Relaxed structures: amorphous Sn64Si20Zn16 oxide

A learned potential made each cell by melting and quenching, and DFT then relaxed it at 0 K.

A cell of the glass, with its volume free (O66Si7Sn23Zn6), relaxed in r2SCAN+rVV10:
102
Lattice="10.9629 0 0 0 10.9629 0 0 0 10.9629" pbc="T T T"
O 7.039 6.854 0.165
O 2.322 7.374 0.329
Sn 5.721 5.322 0.556
O 10.748 8.36 0.576
O 4.161 4.074 0.704
O 9.869 6.077 0.729
Sn 2.133 3.762 0.776
Zn 10.685 1.251 1.003
Sn 1.581 9.226 1.019
O 0.169 3.147 1.136
Sn 9.334 4.076 1.208
O 8.797 2.006 1.259
O 5.257 1.507 1.402
O 7.11 9.759 1.44
Sn 7.185 0.885 1.55
Zn 5.129 8.494 1.627
O 7.409 4.648 1.755
O 4.67 6.567 1.753
O 0.793 10.823 1.959
O 3.224 8.857 2.287
Sn 10.015 7.363 2.391
O 2.816 2.349 2.494
O 1.969 4.971 2.461
Sn 2.793 6.743 2.494
Si 4.305 1.762 2.746
O 1.01 7.795 2.724
O 9.51 9.339 2.911
O 9.763 5.249 3.101
O 8.029 7.236 3.11
O 7.169 0.324 3.535
O 5.561 8.773 3.491
Sn 7.532 9.193 3.466
O 4.361 0.341 3.576
O 5.146 2.826 3.655
Sn 7.743 5.235 3.699
Sn 0.111 10.381 3.785
O 10.243 1.193 3.869
Zn 2.23 3.601 3.923
O 7.766 3.238 4.106
O 5.842 5.41 4.157
Sn 3.71 9.093 4.239
O 0.342 3.543 4.357
O 3.201 7.15 4.563
Si 5.182 4.061 4.717
O 10.339 7.215 4.682
O 1.966 10.07 4.668
Sn 5.788 0.312 5.113
Si 10.837 2.124 5.051
O 3.609 4.369 5.08
Sn 10.599 5.254 5.127
O 1.297 1.541 5.519
O 7.087 9.556 5.471
O 10.224 9.804 5.472
O 8.686 5.074 5.725
O 4.224 1.555 5.884
Si 10.398 8.276 5.927
O 4.326 9.979 5.929
Sn 7.945 3.076 6.062
Sn 2.637 0.309 6.246
O 9.825 2.471 6.25
O 5.864 3.638 6.177
O 1.265 5.407 6.166
O 7.016 1.222 6.396
Sn 3.143 5.964 6.462
O 0.901 8.093 6.567
O 5.079 6.486 6.853
O 9.214 7.901 6.94
Sn 7.724 9.091 7.302
Sn 4.22 2.838 7.423
O 1.985 10.144 7.801
O 2.623 1.581 7.908
O 3.439 4.524 7.867
Si 1.61 8.553 7.925
O 2.828 7.486 8.081
O 8.763 10.669 8.08
Si 5.871 6.263 8.226
O 7.957 2.726 8.271
O 7.009 5.058 8.322
O 6.978 7.488 8.408
O 6.229 9.994 8.38
Sn 7.098 0.886 8.456
O 5.292 1.847 8.776
O 10.182 6.36 8.93
O 0.663 8.541 9.221
Si 7.507 3.879 9.325
Sn 1.934 0.671 9.546
Zn 10.076 9.913 9.479
O 4.995 6.1 9.599
Sn 8.543 6.668 9.887
Zn 3.739 7.579 9.896
O 8.604 8.732 9.956
O 0.035 0.52 10.124
O 8.77 4.414 10.176
O 1.474 4.978 10.336
O 6.373 3.607 10.43
Sn 0.553 6.698 10.37
Sn 6.771 9.354 10.358
O 7.132 0.457 10.469
O 2.693 2.16 10.624
Zn 4.699 2.429 10.621
O 2.642 10.154 10.606
O 4.954 8.849 10.734

A cell of the glass, with its volume free (O63Si7Sn22Zn5), relaxed in r2SCAN+rVV10:
97
Lattice="10.796 0 0 0 10.796 0 0 0 10.796" pbc="T T T"
O 2.736 8.738 0.099
O 7.628 2.264 0.311
Sn 9.157 3.694 0.313
O 2.287 1.153 0.369
Sn 1.617 5.376 0.394
O 9.497 8.129 0.402
Sn 7.81 6.81 0.545
O 10.499 4.949 0.961
Sn 4.316 0.992 1.061
Sn 0.393 0.717 1.234
O 6.077 6.085 1.203
O 7.055 8.761 1.283
O 0.721 9.581 1.352
O 1.466 7.069 1.496
O 2.219 3.838 1.59
O 10.081 2.378 1.663
O 9.274 0.041 2.138
Sn 2.529 8.69 2.108
Sn 8.091 1.654 2.22
O 8.2 3.939 2.204
O 8.637 6.514 2.336
O 4.411 7.861 2.307
Sn 9.114 8.867 2.273
O 3.873 10.312 2.345
O 6.149 0.623 2.355
O 4.409 2.59 2.524
Si 5.215 6.417 2.509
Si 3.376 3.874 2.734
O 4.155 5.26 2.802
Sn 5.8 9.338 2.927
O 1.237 1.243 2.996
Zn 0.661 3.224 2.994
Si 8.949 5.091 3.076
O 10.492 8.026 3.312
O 10.389 4.676 3.791
O 6.014 6.9 3.829
O 7.724 8.918 3.786
O 2.408 3.762 4.032
O 2.018 9.188 3.982
O 7.601 1.88 4.12
Sn 5.606 1.886 4.188
O 8.153 5.308 4.514
Sn 1.84 0.329 4.675
O 5.225 9.716 4.821
O 3.811 1.324 4.873
O 5.469 3.672 5.006
Sn 7.585 7.21 5.022
Sn 0.357 8.321 5.078
O 1.191 1.918 5.705
O 9.56 7.129 5.711
O 0.124 10.171 5.702
Sn 9.764 5.01 5.851
O 1.623 7.107 5.93
O 9.248 3.109 6
Sn 2.223 3.529 5.985
O 6.144 1.234 6.249
O 3.49 5.208 6.162
O 4.261 7.656 6.163
Si 5.337 8.861 6.213
O 2.641 10.404 6.402
O 6.85 8.36 6.451
O 6.721 5.765 6.562
Si 3.016 6.74 6.589
O 0.763 4.649 6.702
Sn 4.2 0.797 6.813
Sn 7.858 2.097 6.796
Sn 5.266 4.359 6.815
O 3.697 2.877 7.344
Zn 0.968 10.597 7.443
O 4.957 9.81 7.516
O 9.244 5.441 7.786
O 8.983 0.99 7.99
O 6.723 3.339 8.022
O 2.95 6.645 8.206
O 0.883 1.546 8.409
Sn 7.425 5.878 8.409
Zn 0.191 4.913 8.592
O 3.432 0.689 8.675
O 5.273 5.387 8.713
O 1.433 9.308 8.84
Si 10.143 1.562 8.997
O 9.835 3.139 9.323
Si 4.11 6.418 9.343
Sn 3.51 9.55 9.274
O 4.768 7.919 9.395
Sn 2.597 2.297 9.489
O 7.42 7.555 9.493
O 1.71 4.02 9.577
O 0.663 6.473 9.705
Zn 6.242 2.974 9.922
Zn 6.271 8.999 10.23
O 10.18 0.61 10.302
O 7.868 5.046 10.251
O 4.477 2.514 10.471
Sn 0.696 8.274 10.518
O 5.018 10.422 10.483
O 3.524 5.828 10.69

A cell of the glass, with its volume free (O64Si7Sn22Zn6), relaxed in r2SCAN+rVV10:
99
Lattice="10.7599 0 0 0 10.7599 0 0 0 10.7599" pbc="T T T"
O 3.517 3.19 0.036
O 2.447 0.871 0.059
Zn 4.589 1.555 0.535
Sn 7.748 3.297 0.529
Si 3.022 4.665 0.477
O 4.67 10.344 0.709
Si 1.191 0.147 0.759
O 1.281 7.05 0.757
Sn 10.715 5.507 0.858
O 4.341 5.47 1.006
O 8.665 9.657 1.287
O 1.68 4.55 1.391
O 9.352 4.102 1.502
O 6.566 6.663 1.457
O 1.552 9.506 1.474
O 8.114 1.404 1.563
Zn 8.031 7.912 1.619
O 0.49 0.932 1.99
O 9.442 6.569 2.044
O 4.623 2.166 2.328
O 6.842 3.882 2.312
Zn 2.183 7.788 2.33
O 4.373 8.315 2.296
Si 4.552 9.914 2.301
Sn 5.05 6.482 2.818
O 5.852 10.595 3.037
Si 5.503 3.255 3.051
Sn 7.951 10.663 3.055
Sn 8.387 5.204 3.158
O 3.277 10.578 3.157
O 4.564 4.506 3.437
O 7.593 8.69 3.401
Sn 1.065 10.325 3.413
O 3.122 6.505 3.451
O 6.705 6.112 3.946
O 9.811 10.03 3.872
O 1.497 3.3 3.98
O 1.302 8.439 4.021
Zn 4.508 0.983 4.202
Sn 2.714 4.802 4.335
O 5.937 2.48 4.407
O 8.986 3.814 4.56
O 9.085 6.456 4.784
O 8.116 0.954 4.893
O 0.727 0.851 4.991
O 1.058 5.77 5.107
Sn 7.483 7.685 5.074
Si 1.418 2.296 5.256
O 5.54 8.098 5.292
O 3.036 2.016 5.488
Sn 7.34 2.903 5.732
Sn 9.556 10.514 5.822
O 3.779 5.018 5.945
Sn 10.061 5.045 5.908
Sn 1.437 7.64 5.914
O 4.736 10.674 5.929
O 3.09 8.714 6.143
Si 4.646 9.041 6.256
O 0.502 3.08 6.401
O 7.065 4.737 6.36
O 8.179 9.078 6.412
O 0.426 9.314 6.506
O 10.52 6.718 7.045
Sn 3.961 1.364 7.144
O 5.768 2.24 7.102
O 8.207 2.018 7.314
O 10.162 0.56 7.646
O 9.377 4.425 7.675
O 2.283 6.743 7.724
O 5.285 8.875 7.759
Sn 3.606 5.18 7.852
O 2.107 0.929 7.981
Sn 9.997 2.591 8.105
O 3.373 3.166 8.07
Zn 7.411 5.154 8.17
Zn 7.331 8.731 8.305
Sn 0.867 10.08 8.328
O 8.332 7.04 8.482
O 5.359 5.706 8.559
Si 9.94 6.935 8.565
Sn 6.734 1.472 8.679
O 4.8 0.555 8.908
O 0.049 8.277 9.073
O 2.479 9.284 9.212
O 7.692 10.543 9.199
Sn 2.249 2.341 9.501
O 0.478 3.054 9.556
O 10.481 5.865 9.674
Sn 1.988 7.335 9.676
Sn 4.61 9.36 9.656
O 8.758 2.185 9.828
O 2.609 5.283 9.753
O 6.388 8.334 10.052
O 0.087 0.031 10.249
O 7.284 4.926 10.166
O 3.942 7.554 10.245
O 6.207 2.295 10.415
Sn 5.752 6.416 10.396
Sn 8.875 0.328 10.749

A cell of the glass, with its volume free (O66Si7Sn23Zn6), relaxed in r2SCAN+rVV10:
102
Lattice="10.8242 0 0 0 10.8242 0 0 0 10.8242" pbc="T T T"
O 7.376 4.932 0.14
Sn 3.682 3.934 0.17
O 10.288 5.183 0.298
O 3.499 1.934 0.407
O 5.123 7.633 0.504
O 2.978 8.998 0.516
O 10.503 8.031 0.636
O 8.481 2.764 0.815
Zn 1.095 9.5 0.829
Zn 7.495 0.809 1.014
O 9.104 10.663 1.078
O 1.253 0.723 1.219
Zn 10.166 1.529 1.33
Sn 8.805 8.779 1.398
O 5.07 3.763 1.6
O 2.483 4.492 1.749
Sn 0.832 5.576 1.713
O 7.552 7.263 1.685
Sn 7.116 3.786 1.939
Sn 4.399 9.081 1.923
O 6.522 1.78 2.256
O 6.229 9.767 2.34
Sn 4.54 1.935 2.5
O 3.727 0.06 2.65
O 1.354 9.383 2.872
O 9.374 5.572 3.086
Sn 1.714 0.498 3.159
O 0.383 3.994 3.212
O 10.672 1.312 3.256
O 1.274 6.587 3.311
O 4.26 7.807 3.338
O 9.402 8.17 3.282
O 2.692 2.255 3.394
O 8.684 3.065 3.412
O 6.729 5.179 3.373
Sn 7.905 6.804 3.7
O 8.125 10.509 3.734
Si 9.721 4.233 3.905
Si 6.645 9.912 3.955
Sn 2.185 4.026 4.131
O 5.208 2.77 4.221
Sn 0.405 8.152 4.231
Sn 9.039 1.251 4.369
O 3.623 5.275 4.403
O 6.775 8.346 4.543
Zn 5.532 4.6 4.818
O 10.6 9.947 4.933
O 5.702 10.815 4.882
Sn 3.746 7.18 5.081
O 9.598 4.27 5.511
O 2.117 8.171 5.536
O 1.901 0.584 5.592
O 7.791 1.885 5.748
O 8.024 6.403 5.835
Sn 5.808 1.783 5.875
O 1.379 3.701 5.877
O 10.613 7.177 5.924
Si 0.365 0.111 6.01
O 10.234 1.399 6.047
O 5.3 6.231 5.987
O 3.93 2.045 6.482
O 4.719 8.604 6.489
O 6.098 3.763 6.625
Sn 6.604 7.619 6.631
Si 2.797 1.063 6.947
Sn 9.686 5.726 6.919
Zn 9.019 2.596 7.082
Zn 1.255 7.757 7.247
O 7.702 9.072 7.255
O 0.578 10.238 7.407
O 3.271 5.054 7.46
O 3.351 10.574 7.686
O 6.26 1.004 7.761
Sn 1.598 4.026 7.819
Si 4.139 9.199 7.892
Sn 5.128 4.834 7.985
O 1.841 1.834 8.053
O 10.242 3.807 8.068
O 0.748 5.966 8.091
O 6.262 6.496 8.493
O 3.031 8.089 8.463
O 10.695 8.371 8.715
O 7.89 2.831 8.779
Si 10.612 10.005 8.804
O 8.988 5.964 8.903
Sn 7.241 10.049 8.886
O 9.175 10.704 8.894
Si 6.457 2.045 9.016
O 5.329 9.292 8.969
O 5.298 3.168 9.303
O 2.063 3.664 9.792
Sn 10.662 6.747 9.833
O 0.912 10.509 9.861
Sn 9.213 3.788 10.008
O 4.343 5.535 9.985
O 6.648 0.817 10.122
Sn 1.658 1.609 10.23
Sn 3.425 7.335 10.272
O 7.77 8.585 10.295
O 10.623 2.335 10.416
Sn 6.802 6.799 10.541
O 1.676 6.522 10.792

A cell of the glass, with its volume free (O65Si7Sn23Zn5), relaxed in r2SCAN+rVV10:
100
Lattice="10.9087 0 0 0 10.9087 0 0 0 10.9087" pbc="T T T"
O 1.592 0.849 0.046
O 8.767 2.861 0.002
O 4.854 3.524 0.105
O 1.689 5.987 0.142
O 9.27 0.036 0.44
Sn 3.399 4.878 0.429
Si 1.102 2.265 0.532
O 5.967 8.594 0.513
O 0.365 8.512 0.633
Zn 9.402 8.912 0.634
O 6.686 0.834 0.669
O 4.737 6.36 0.738
Sn 2.027 10.002 0.765
Sn 6.925 6.221 0.883
Si 1.266 7.228 1.099
O 2.268 3.187 1.224
O 4.065 10.131 1.3
Zn 6.037 2.733 1.518
Si 9.434 2.99 1.495
O 2.584 8.089 1.552
O 10.812 2.028 1.687
O 9.978 4.411 1.921
Sn 4.606 8.172 1.906
Sn 8.127 0.317 2.163
O 6.331 4.573 2.231
O 8.643 6.593 2.225
O 8.204 9.256 2.181
O 4.538 1.809 2.4
O 8.276 2.332 2.437
O 0.734 6.681 2.56
O 3.279 4.893 2.711
O 6.26 7.134 2.721
O 1.87 10.826 2.675
Zn 3.93 0.103 3.13
Sn 3.137 2.929 3.126
Sn 9.98 5.681 3.429
O 4.007 7.026 3.496
Sn 7.877 7.928 3.569
O 9.565 0.218 3.657
Sn 5.226 5.324 3.745
O 4.926 9.35 3.72
Sn 0.5 0.871 3.786
O 6.99 0.471 3.875
Sn 2.176 6.358 4.055
O 1.554 2.5 4.185
O 4.46 3.555 4.616
O 0.695 5.203 4.566
O 9.504 7.421 4.651
O 2.055 8.306 4.728
O 9.131 4.59 4.912
O 4.356 0.687 5.045
O 6.692 5.653 5.067
Sn 8.296 1.222 5.247
Zn 3.97 8.093 5.24
O 7.61 9.06 5.212
Sn 5.88 10.241 5.261
O 10.131 2.061 5.435
O 7.112 2.987 5.369
O 0.985 10.78 5.446
O 3.591 5.948 5.544
Zn 0.175 3.812 5.695
Si 7.701 4.518 5.704
Si 1.529 9.316 5.947
Sn 5.141 2.265 6.062
Sn 9.361 8.775 6.301
O 5.363 8.597 6.409
O 6.624 0.766 6.495
O 9.276 10.798 6.529
O 0.337 8.53 6.667
O 2.867 9.538 6.826
Sn 10.74 1.215 7.287
O 7.864 4.651 7.277
O 0.714 3.048 7.351
O 4.962 3.91 7.436
Sn 3.504 5.355 7.473
O 1.56 5.614 7.477
O 3.916 1.595 7.616
Si 5.154 8.224 8.002
O 4.091 7.055 8.211
O 8.989 8.399 8.163
O 1.071 0.224 8.337
O 9.226 1.897 8.466
Sn 3.008 10.741 8.486
O 6.537 7.693 8.612
O 4.858 9.667 8.7
Sn 0.803 4.429 8.854
O 6.794 2.423 9.148
Sn 8.285 4.023 9.118
O 9.912 5.12 9.094
Sn 4.744 2.705 9.197
Si 7.809 8.443 9.238
O 3.039 4.279 9.317
O 7.363 10.066 9.513
Sn 8.174 1.036 9.95
O 2.631 9.405 9.922
O 4.238 0.899 9.993
O 0.503 3.098 10.244
O 7.071 5.107 10.229
O 8.266 7.678 10.6
Sn 5.423 10.32 10.623

A cell of the glass, with its volume free (O64Si7Sn22Zn6), relaxed in r2SCAN+rVV10:
99
Lattice="10.6494 0 0 0 10.6494 0 0 0 10.6494" pbc="T T T"
O 9.097 1.311 0.016
Si 2.707 8.142 0.261
O 4.399 0.817 0.356
O 7.173 3.946 0.365
O 0.558 2.784 0.571
O 9.717 4.736 0.553
Sn 2.367 1.789 0.744
O 3.113 6.583 0.695
Sn 5.504 9.762 0.691
Sn 7.475 2.02 0.984
O 3.328 3.718 1.087
Sn 7.877 5.77 1.172
O 2.267 9.115 1.465
O 7.13 10.62 1.623
Si 10.341 3.666 1.705
O 0.553 6.99 1.784
O 10.085 9.981 1.903
O 6.072 5.747 1.994
O 8.275 7.552 2.055
O 4.781 8.613 2.095
O 9.179 2.63 2.335
Sn 2.078 5.745 2.311
O 2.067 1.102 2.527
O 6.417 2.727 2.512
Zn 4.729 3.844 2.693
O 0.816 4.252 2.727
Sn 0.886 8.812 2.832
Sn 8.32 9.411 2.836
O 8.706 5.026 2.86
O 3.838 5.607 3.226
Sn 5.327 7.086 3.19
Sn 7.873 3.479 3.822
Zn 9.127 6.643 3.773
O 1.897 7.28 3.863
O 6.787 8.609 3.906
O 9.859 8.46 4.035
O 3.81 2.734 4.216
O 8.72 0.086 4.417
Sn 2.537 1.2 4.448
O 1.143 10.185 4.408
O 6.25 4.474 4.592
O 6.967 2.071 4.941
O 10.508 5.952 5.05
Si 1.29 6.655 5.25
O 3.886 0.028 5.308
O 5.437 6.95 5.267
O 9.148 3.704 5.378
O 7.81 6.4 5.418
Si 7.733 0.799 5.502
Zn 5.172 2.893 5.54
Si 6.285 5.537 5.842
O 2.38 5.613 5.777
Sn 10.401 9.52 5.784
Sn 6.835 8.425 5.903
O 6.497 10.471 5.91
O 1.547 1.766 6.169
O 1.016 7.914 6.211
Zn 10.566 2.773 6.278
O 4.853 4.954 6.572
Sn 9.236 5.407 6.616
O 8.698 8.865 6.609
Si 4.764 0.049 6.653
O 8.761 1.18 6.702
Si 3.406 5.561 7.017
O 5.298 1.611 7.118
O 7.192 4.854 7.149
O 5.114 9.161 7.16
O 0.096 4.376 7.444
O 0.761 9.995 7.499
O 3.475 7.097 7.653
O 6.799 7.395 7.673
Zn 1.777 8.257 7.909
O 3.587 0.203 8.02
O 2.848 4.542 8.1
O 9.669 6.708 8.085
Sn 1.685 0.975 8.156
O 10.621 1.991 8.474
Sn 8.537 1.421 8.675
Sn 5.099 7.832 8.712
O 8.545 3.457 8.832
Sn 8.389 8.068 8.83
O 8.958 10.108 8.91
Sn 4.734 1.643 9.116
Sn 6.774 4.648 9.145
O 5.076 3.556 9.342
O 2.746 2.291 9.42
Sn 10.584 3.862 9.389
O 5.102 5.98 9.528
O 6.695 1.326 9.682
O 1.58 8.037 9.756
O 6.526 8.858 9.84
O 7.746 6.29 9.896
Sn 3.424 4.799 9.98
O 1.339 5.129 10.112
O 3.995 8.811 10.138
O 1.339 0.278 10.186
O 9.625 8.232 10.414
Zn 0.211 6.732 10.476
Sn 10.178 10.17 10.552
